Relaxed structures from a DFT study of the 180° domain wall on (10-10) in wurtzite Al0.954B0.046N

They can include metastable forms and reference structures, such as a clean host or a free molecule. Learned potentials proposed many of the starting structures, and made any amorphous part.

The alloy with the wall at one place (Al103B5N108), relaxed in r2SCAN+rVV10:
216
Lattice="9.8733 0 0 0 9.2403 0 -0.0937 1.5382 24.0573" pbc="T T T"
N 2.635 5.325 0.714
N 2.665 2.198 0.929
N 7.622 2.22 0.917
Al 9.531 2.182 0.927
Al 4.543 5.328 0.899
N 7.599 5.313 0.919
Al 9.51 5.351 0.926
N 2.727 8.388 0.918
Al 4.598 8.386 0.948
B 9.45 8.378 0.937
Al 4.593 2.195 0.954
N 7.806 8.38 0.971
N 0.146 0.501 1.688
Al 2.052 0.635 1.745
Al 2.101 3.787 1.702
Al 2.051 6.87 1.678
N 0.146 7.022 1.684
N 5.21 0.657 1.828
Al 7.094 0.669 1.79
N 0.221 3.773 1.77
N 5.139 3.779 1.767
Al 7.023 3.768 1.762
N 5.187 6.854 1.805
Al 7.073 6.856 1.788
Al 9.504 0.63 3.538
N 2.671 0.68 3.535
N 2.672 3.783 3.515
Al 9.496 3.767 3.55
N 2.665 6.824 3.493
Al 9.502 6.895 3.533
Al 4.558 0.664 3.613
N 7.614 0.663 3.589
Al 4.558 3.772 3.557
N 7.61 3.765 3.554
Al 4.554 6.854 3.598
N 7.609 6.864 3.583
N 0.203 2.206 4.405
Al 2.091 2.229 4.409
N 5.145 2.229 4.44
Al 7.031 2.222 4.439
N 0.197 5.325 4.415
Al 2.084 5.309 4.425
N 5.147 5.305 4.448
Al 7.032 5.308 4.444
Al 2.153 8.37 4.442
N 0.263 8.379 4.465
Al 6.986 8.381 4.492
N 5.069 8.377 4.642
N 2.683 2.23 6.205
Al 4.555 2.185 6.217
N 7.607 2.209 6.231
Al 9.5 2.205 6.215
N 2.68 5.304 6.225
Al 4.554 5.345 6.222
N 7.609 5.322 6.237
Al 9.502 5.326 6.227
N 2.886 8.378 6.216
B 4.516 8.381 6.227
N 7.656 8.38 6.229
Al 9.516 8.38 6.233
N 5.056 0.507 6.99
N 5.053 7.021 7
Al 6.998 0.647 7.058
N 0.248 0.674 7.07
Al 2.176 0.665 7.076
N 0.188 3.762 7.078
Al 2.105 3.758 7.098
N 5.125 3.764 7.084
Al 7.045 3.764 7.092
N 0.257 6.856 7.087
Al 2.183 6.87 7.108
Al 6.993 6.88 7.066
Al 5.172 0.648 8.905
Al 0.295 0.681 8.94
N 2.201 0.679 8.949
N 7.088 0.684 8.922
N 7.082 6.846 8.933
Al 5.166 6.883 8.917
N 2.176 3.745 8.988
Al 0.262 3.759 8.957
Al 5.216 3.76 8.955
N 7.129 3.762 8.961
Al 0.296 6.852 8.957
N 2.205 6.867 9.001
N 4.63 2.207 9.791
Al 7.68 2.209 9.818
N 9.575 2.21 9.833
Al 2.76 5.299 9.832
N 4.637 5.315 9.801
Al 7.683 5.315 9.813
N 9.566 5.313 9.816
N 4.621 8.39 9.835
Al 7.672 8.387 9.809
N 9.571 8.389 9.831
Al 2.76 2.189 9.854
Al 2.76 8.425 9.876
Al 0.322 2.184 11.622
Al 5.16 2.199 11.6
N 7.056 2.209 11.603
Al 0.281 5.305 11.606
N 2.172 5.303 11.62
Al 5.222 5.311 11.601
N 7.112 5.308 11.618
Al 0.315 8.423 11.625
Al 5.165 8.402 11.62
N 7.061 8.395 11.603
N 2.237 2.053 11.703
N 2.229 8.556 11.713
Al 2.751 3.721 12.511
Al 7.679 3.743 12.5
N 9.583 3.746 12.485
N 4.636 3.763 12.489
N 4.633 6.844 12.503
Al 2.749 6.884 12.513
Al 7.682 6.865 12.505
N 9.583 6.861 12.488
B 2.783 9.925 12.497
N 4.428 9.925 12.493
Al 7.667 9.924 12.491
N 9.533 9.926 12.491
N 2.238 9.928 14.073
Al 0.323 9.925 14.227
N 7.113 3.742 14.308
Al 0.277 3.758 14.279
N 2.162 3.761 14.282
Al 5.222 3.758 14.278
N 2.162 6.844 14.283
Al 5.222 6.848 14.286
Al 0.278 6.85 14.281
N 7.112 6.866 14.311
Al 5.153 9.927 14.254
N 7.048 9.925 14.255
Al 2.746 2.206 15.134
Al 2.747 8.404 15.123
N 4.637 2.226 15.183
Al 7.685 2.172 15.197
N 9.577 2.2 15.155
Al 2.75 5.302 15.167
N 4.638 5.302 15.163
Al 7.69 5.303 15.179
N 9.574 5.304 15.173
N 4.638 8.386 15.181
Al 7.685 8.437 15.195
N 9.575 8.409 15.15
N 2.121 2.198 16.933
Al 5.218 5.302 16.945
Al 0.219 8.41 16.95
N 2.12 8.413 16.913
N 7.175 2.052 17.044
Al 0.219 2.2 16.957
Al 5.254 2.185 16.961
Al 0.281 5.305 16.962
N 2.171 5.303 16.951
N 7.109 5.303 16.962
Al 5.256 8.426 16.958
N 7.174 8.559 17.041
Al 2.742 3.749 17.834
N 4.644 3.745 17.824
Al 2.745 6.868 17.812
N 4.648 6.864 17.817
Al 7.689 6.889 17.847
N 9.569 6.853 17.85
Al 2.732 9.917 17.838
N 4.595 9.925 17.83
B 7.723 9.922 17.841
Al 7.691 3.722 17.852
N 9.573 3.76 17.857
N 9.369 9.922 17.852
N 7.172 9.92 19.409
Al 0.281 3.759 19.649
N 2.171 3.775 19.643
Al 5.212 3.762 19.612
N 7.101 3.767 19.622
Al 5.218 6.848 19.606
N 7.106 6.847 19.619
Al 0.279 6.858 19.639
N 2.163 6.854 19.596
Al 0.224 9.92 19.62
N 2.124 9.904 19.623
Al 5.253 9.922 19.564
Al 7.691 2.201 20.448
Al 2.749 2.208 20.495
N 4.646 2.204 20.488
N 9.567 2.21 20.544
Al 2.748 5.346 20.526
N 4.624 5.307 20.486
Al 7.689 5.308 20.507
N 9.585 5.311 20.533
Al 2.747 8.358 20.525
N 4.637 8.401 20.476
Al 7.693 8.404 20.464
N 9.582 8.397 20.573
Al 0.272 2.2 22.35
N 2.152 2.212 22.276
Al 5.221 2.211 22.279
N 7.108 2.192 22.251
Al 5.152 5.31 22.284
N 7.034 5.315 22.274
Al 0.322 5.352 22.326
Al 5.172 8.386 22.27
N 7.059 8.403 22.255
N 2.228 5.485 22.376
N 2.228 8.209 22.374
Al 0.322 8.36 22.384
N 4.624 3.749 23.142
Al 2.716 3.798 23.131
Al 7.653 3.767 23.106
N 9.581 3.783 23.131
N 9.515 6.843 23.144
B 2.801 6.854 23.122
N 4.445 6.854 23.086
Al 7.642 6.853 23.11
Al 2.731 9.881 23.135
N 4.641 9.923 23.144
Al 7.709 9.91 23.162
N 9.617 9.907 23.346

The alloy with the wall at one place (Al103B5N108), relaxed in r2SCAN+rVV10:
216
Lattice="9.8733 0 0 0 9.2403 0 -0.0937 1.5382 24.0573" pbc="T T T"
N 2.639 5.325 0.715
N 2.668 2.197 0.93
N 7.625 2.219 0.921
Al 9.534 2.182 0.93
Al 4.547 5.329 0.903
N 7.602 5.313 0.922
Al 9.514 5.351 0.929
N 2.73 8.387 0.919
B 9.453 8.378 0.94
Al 4.596 2.195 0.958
Al 4.602 8.386 0.953
N 7.809 8.38 0.975
N 0.149 0.5 1.691
Al 2.055 0.634 1.746
Al 2.103 3.787 1.702
Al 2.054 6.87 1.68
N 0.148 7.022 1.687
N 5.211 0.656 1.834
Al 7.096 0.668 1.795
N 0.223 3.773 1.773
N 5.142 3.778 1.771
Al 7.026 3.768 1.766
N 5.189 6.855 1.812
Al 7.075 6.856 1.793
Al 9.501 0.629 3.539
N 2.67 0.68 3.536
N 2.671 3.783 3.515
Al 9.492 3.766 3.55
N 2.664 6.824 3.494
Al 9.499 6.896 3.534
Al 4.555 0.664 3.618
N 7.612 0.662 3.594
Al 4.555 3.772 3.559
N 7.608 3.765 3.559
Al 4.552 6.854 3.603
N 7.607 6.865 3.589
N 0.2 2.206 4.407
Al 2.091 2.23 4.413
N 5.142 2.229 4.444
Al 7.03 2.221 4.45
N 0.195 5.325 4.415
Al 2.085 5.308 4.429
Al 2.156 8.37 4.446
N 5.143 5.304 4.454
Al 7.03 5.308 4.454
N 0.263 8.379 4.47
Al 6.985 8.382 4.505
N 5.064 8.377 4.657
N 2.669 2.23 6.206
Al 4.55 2.186 6.215
N 7.594 2.209 6.24
Al 9.497 2.206 6.21
N 2.668 5.305 6.227
Al 4.55 5.344 6.223
N 7.593 5.321 6.246
Al 9.496 5.324 6.217
N 2.874 8.377 6.219
B 4.513 8.38 6.231
N 7.643 8.382 6.239
Al 9.51 8.381 6.228
N 5.064 0.513 7.021
N 5.061 7.016 7.032
Al 6.979 0.646 7.099
N 0.245 0.674 7.103
Al 2.145 0.667 7.096
N 0.193 3.764 7.098
Al 2.085 3.758 7.124
N 5.126 3.761 7.118
Al 7.019 3.763 7.125
N 0.248 6.854 7.114
Al 2.147 6.867 7.126
Al 6.979 6.882 7.107
Al 4.549 0.645 8.868
N 2.672 0.679 8.892
N 7.582 0.681 8.884
Al 9.485 0.682 8.876
N 2.655 3.746 8.931
Al 4.545 3.759 8.906
N 7.597 3.761 8.91
Al 9.487 3.763 8.891
Al 9.49 6.848 8.887
N 2.664 6.869 8.942
Al 4.547 6.889 8.882
N 7.587 6.851 8.891
N 0.195 2.219 9.772
Al 2.074 2.18 9.82
N 5.113 2.201 9.787
Al 7.012 2.217 9.796
N 0.186 5.306 9.789
Al 2.073 5.307 9.798
N 5.128 5.323 9.765
Al 7.014 5.309 9.79
N 0.191 8.388 9.78
Al 2.069 8.426 9.83
N 5.122 8.39 9.831
Al 7.015 8.388 9.807
Al 4.498 2.173 11.6
N 7.647 2.211 11.577
Al 9.531 2.216 11.568
N 2.669 5.304 11.583
Al 4.552 5.311 11.574
N 7.594 5.307 11.59
Al 9.48 5.305 11.583
Al 4.496 8.43 11.62
N 7.649 8.396 11.585
Al 9.531 8.392 11.575
N 2.592 2.045 11.673
N 2.59 8.564 11.68
Al 2.098 3.72 12.446
N 5.107 3.743 12.43
Al 7.037 3.743 12.449
N 0.188 3.765 12.442
N 0.188 6.843 12.444
Al 2.096 6.886 12.448
N 5.106 6.864 12.448
N 0.373 9.926 12.382
B 2.01 9.926 12.428
Al 7.037 9.925 12.439
Al 7.036 6.865 12.457
N 5.161 9.927 12.45
N 2.245 9.927 14.088
N 7.127 3.74 14.336
Al 0.287 3.763 14.311
N 2.2 3.762 14.305
Al 5.213 3.754 14.311
Al 0.287 6.844 14.312
N 2.2 6.843 14.306
Al 5.215 6.853 14.321
N 7.128 6.867 14.342
Al 0.346 9.926 14.251
Al 5.226 9.927 14.306
N 7.14 9.926 14.3
Al 2.767 2.199 15.117
Al 2.768 8.411 15.107
N 9.597 8.406 15.148
N 4.653 2.216 15.191
Al 7.722 2.182 15.202
N 9.598 2.204 15.153
Al 2.772 5.302 15.163
N 4.647 5.301 15.171
Al 7.704 5.303 15.175
N 9.582 5.303 15.181
N 4.653 8.396 15.189
Al 7.723 8.428 15.2
N 2.142 2.196 16.928
N 2.141 8.415 16.909
Al 0.243 2.199 16.961
Al 5.276 2.186 16.972
Al 0.299 5.305 16.97
N 2.187 5.303 16.952
Al 5.238 5.302 16.954
N 7.127 5.303 16.966
Al 0.244 8.411 16.954
Al 5.278 8.426 16.969
N 7.195 8.557 17.047
N 7.195 2.053 17.05
Al 2.757 3.748 17.832
N 4.66 3.745 17.826
Al 2.761 6.869 17.81
N 4.665 6.864 17.819
Al 2.75 9.917 17.837
N 4.614 9.925 17.835
B 7.74 9.922 17.842
Al 7.707 3.723 17.856
N 9.591 3.758 17.858
Al 7.705 6.888 17.851
N 9.586 6.855 17.851
N 9.388 9.922 17.851
N 7.187 9.919 19.413
N 2.186 3.774 19.642
Al 5.226 3.762 19.617
N 7.115 3.767 19.626
Al 5.231 6.848 19.61
N 7.12 6.847 19.622
Al 0.294 6.859 19.641
N 2.178 6.855 19.596
Al 0.238 9.92 19.622
N 2.139 9.904 19.623
Al 5.268 9.922 19.57
Al 0.295 3.758 19.652
Al 2.761 2.208 20.497
N 4.659 2.204 20.491
Al 7.704 2.201 20.451
N 9.579 2.21 20.546
Al 2.76 5.346 20.526
N 4.636 5.307 20.489
Al 7.701 5.308 20.511
N 9.598 5.311 20.535
Al 2.759 8.358 20.526
N 4.65 8.401 20.48
Al 7.706 8.404 20.467
N 9.595 8.397 20.575
N 2.161 2.212 22.277
Al 5.231 2.211 22.284
N 7.117 2.192 22.254
Al 5.16 5.31 22.288
N 7.043 5.315 22.277
Al 0.331 5.352 22.329
Al 5.182 8.386 22.274
N 7.069 8.403 22.257
Al 0.281 2.199 22.353
N 2.237 5.485 22.377
N 2.237 8.209 22.375
Al 0.331 8.36 22.387
N 4.632 3.749 23.146
Al 2.724 3.798 23.133
Al 7.66 3.767 23.109
N 9.588 3.783 23.134
N 9.522 6.843 23.147
B 2.809 6.854 23.124
N 4.453 6.855 23.09
Al 7.649 6.853 23.113
Al 2.739 9.88 23.137
N 4.649 9.923 23.148
Al 7.716 9.91 23.166
N 9.624 9.907 23.349

The alloy with the wall at one place (Al103B5N108), relaxed in r2SCAN+rVV10:
216
Lattice="9.8733 0 0 0 9.2403 0 -0.0937 1.5382 24.0573" pbc="T T T"
N 2.637 5.325 0.715
N 2.667 2.198 0.931
N 7.624 2.219 0.919
Al 9.533 2.182 0.928
Al 4.546 5.329 0.901
N 7.601 5.313 0.921
Al 9.512 5.351 0.927
N 2.729 8.387 0.919
B 9.451 8.378 0.939
Al 4.595 2.195 0.957
Al 4.601 8.386 0.951
N 7.808 8.38 0.973
N 0.148 0.501 1.69
Al 2.054 0.634 1.746
Al 2.103 3.787 1.702
Al 2.054 6.87 1.68
N 0.147 7.022 1.686
N 5.211 0.656 1.832
Al 7.096 0.668 1.793
N 0.223 3.773 1.772
N 5.142 3.779 1.769
Al 7.026 3.768 1.765
N 5.189 6.855 1.81
Al 7.075 6.856 1.792
Al 9.503 0.629 3.538
N 2.672 0.68 3.535
N 2.673 3.783 3.514
Al 9.494 3.766 3.549
N 2.666 6.824 3.493
Al 9.501 6.896 3.533
Al 4.558 0.664 3.615
N 7.614 0.662 3.592
Al 4.557 3.772 3.557
N 7.61 3.765 3.557
Al 4.554 6.854 3.601
N 7.609 6.865 3.587
N 0.203 2.206 4.406
Al 2.094 2.23 4.412
N 5.145 2.229 4.441
Al 7.033 2.222 4.448
N 0.198 5.326 4.415
Al 2.088 5.308 4.428
Al 2.159 8.37 4.445
N 5.146 5.304 4.451
Al 7.033 5.308 4.452
N 0.266 8.379 4.468
Al 6.989 8.382 4.503
N 5.068 8.377 4.654
N 2.675 2.23 6.205
Al 4.555 2.186 6.211
N 7.599 2.209 6.237
Al 9.502 2.206 6.209
N 2.673 5.305 6.226
Al 4.555 5.344 6.22
N 7.598 5.321 6.243
Al 9.501 5.324 6.217
N 2.879 8.377 6.218
B 4.518 8.38 6.227
N 7.649 8.382 6.236
Al 9.515 8.382 6.227
N 5.071 0.513 7.016
N 5.068 7.016 7.028
Al 6.987 0.646 7.096
N 0.252 0.674 7.103
Al 2.152 0.667 7.096
N 0.199 3.763 7.099
Al 2.091 3.758 7.123
N 5.133 3.761 7.114
Al 7.027 3.763 7.123
N 0.254 6.855 7.114
Al 2.153 6.867 7.126
Al 6.986 6.882 7.105
Al 4.558 0.644 8.86
N 2.681 0.679 8.891
N 7.592 0.681 8.879
Al 9.493 0.682 8.876
N 2.663 3.746 8.93
Al 4.552 3.759 8.9
N 7.606 3.762 8.906
Al 9.495 3.761 8.892
Al 9.498 6.85 8.887
N 2.672 6.868 8.941
Al 4.554 6.889 8.876
N 7.596 6.85 8.887
N 0.204 2.217 9.778
Al 2.085 2.181 9.823
N 5.127 2.201 9.779
Al 7.028 2.217 9.796
N 0.195 5.306 9.788
Al 2.083 5.307 9.803
N 5.135 5.323 9.761
Al 7.024 5.309 9.79
N 0.2 8.39 9.785
Al 2.08 8.425 9.832
N 5.136 8.39 9.822
Al 7.032 8.388 9.806
Al 4.517 2.177 11.58
N 7.651 2.211 11.574
Al 9.554 2.208 11.575
N 2.666 5.304 11.589
Al 4.558 5.312 11.564
N 7.594 5.307 11.587
Al 9.49 5.305 11.575
Al 4.515 8.425 11.6
N 7.654 8.396 11.582
Al 9.554 8.4 11.582
N 2.601 2.051 11.669
N 2.599 8.557 11.677
N 5.119 3.743 12.445
Al 2.087 3.721 12.479
Al 7.018 3.744 12.464
N 0.204 3.766 12.468
N 0.204 6.841 12.471
Al 2.085 6.885 12.481
N 5.121 6.864 12.462
Al 7.018 6.865 12.471
N 0.411 9.926 12.456
B 2.049 9.926 12.454
N 5.171 9.927 12.473
Al 7.033 9.925 12.457
N 2.608 9.927 14.052
Al 4.525 9.927 14.226
N 7.665 9.926 14.211
Al 9.543 9.927 14.211
Al 4.559 3.749 14.257
N 7.599 3.748 14.265
N 2.68 3.755 14.256
Al 9.478 3.768 14.252
Al 9.477 6.839 14.253
N 2.679 6.851 14.258
Al 4.558 6.858 14.266
N 7.6 6.86 14.269
N 0.166 2.225 15.109
Al 2.067 2.204 15.075
N 5.15 2.206 15.129
Al 7.08 2.176 15.145
N 0.181 5.303 15.121
Al 2.097 5.302 15.113
N 5.122 5.302 15.107
Al 7.03 5.303 15.113
N 0.164 8.385 15.102
Al 2.065 8.407 15.064
N 5.15 8.406 15.128
Al 7.08 8.435 15.143
N 2.14 8.411 16.95
Al 0.209 2.202 16.98
N 2.139 2.201 16.97
Al 5.251 2.183 16.998
Al 0.275 5.305 16.994
N 2.192 5.303 16.98
Al 5.209 5.302 16.975
N 7.129 5.304 16.983
Al 0.21 8.408 16.971
Al 5.254 8.429 16.995
N 7.194 2.046 17.062
N 7.194 8.565 17.058
Al 2.752 3.749 17.833
N 4.645 3.743 17.827
Al 7.699 3.721 17.843
Al 2.756 6.868 17.81
N 4.65 6.866 17.82
Al 7.698 6.891 17.838
Al 2.74 9.918 17.84
N 4.597 9.925 17.841
B 7.734 9.922 17.833
N 9.371 9.922 17.849
N 9.572 3.76 17.862
N 9.569 6.854 17.854
N 7.177 9.92 19.418
N 2.178 3.775 19.647
Al 5.221 3.762 19.62
N 7.107 3.766 19.621
Al 5.226 6.849 19.613
N 7.112 6.848 19.617
Al 0.288 6.859 19.644
N 2.17 6.854 19.6
Al 0.234 9.92 19.624
N 2.132 9.904 19.631
Al 5.262 9.922 19.577
Al 0.289 3.759 19.655
Al 7.696 2.202 20.449
Al 2.753 2.209 20.498
N 4.652 2.205 20.492
N 9.572 2.21 20.545
Al 2.752 5.346 20.528
N 4.63 5.307 20.487
Al 7.693 5.309 20.505
N 9.59 5.311 20.534
Al 2.751 8.357 20.528
N 4.643 8.4 20.48
Al 7.698 8.404 20.465
N 9.587 8.398 20.574
N 2.156 2.212 22.28
Al 5.226 2.211 22.284
N 7.113 2.193 22.254
Al 5.156 5.31 22.287
N 7.038 5.315 22.274
Al 0.326 5.352 22.328
Al 5.177 8.386 22.274
N 7.064 8.403 22.257
Al 0.276 2.199 22.352
N 2.232 5.485 22.379
N 2.232 8.209 22.377
Al 0.326 8.36 22.386
N 4.628 3.749 23.145
Al 2.72 3.798 23.133
Al 7.656 3.768 23.107
N 9.584 3.783 23.132
N 9.518 6.843 23.146
B 2.804 6.854 23.125
N 4.449 6.854 23.089
Al 7.645 6.852 23.111
Al 2.735 9.88 23.137
N 4.645 9.923 23.147
Al 7.713 9.91 23.164
N 9.62 9.907 23.348
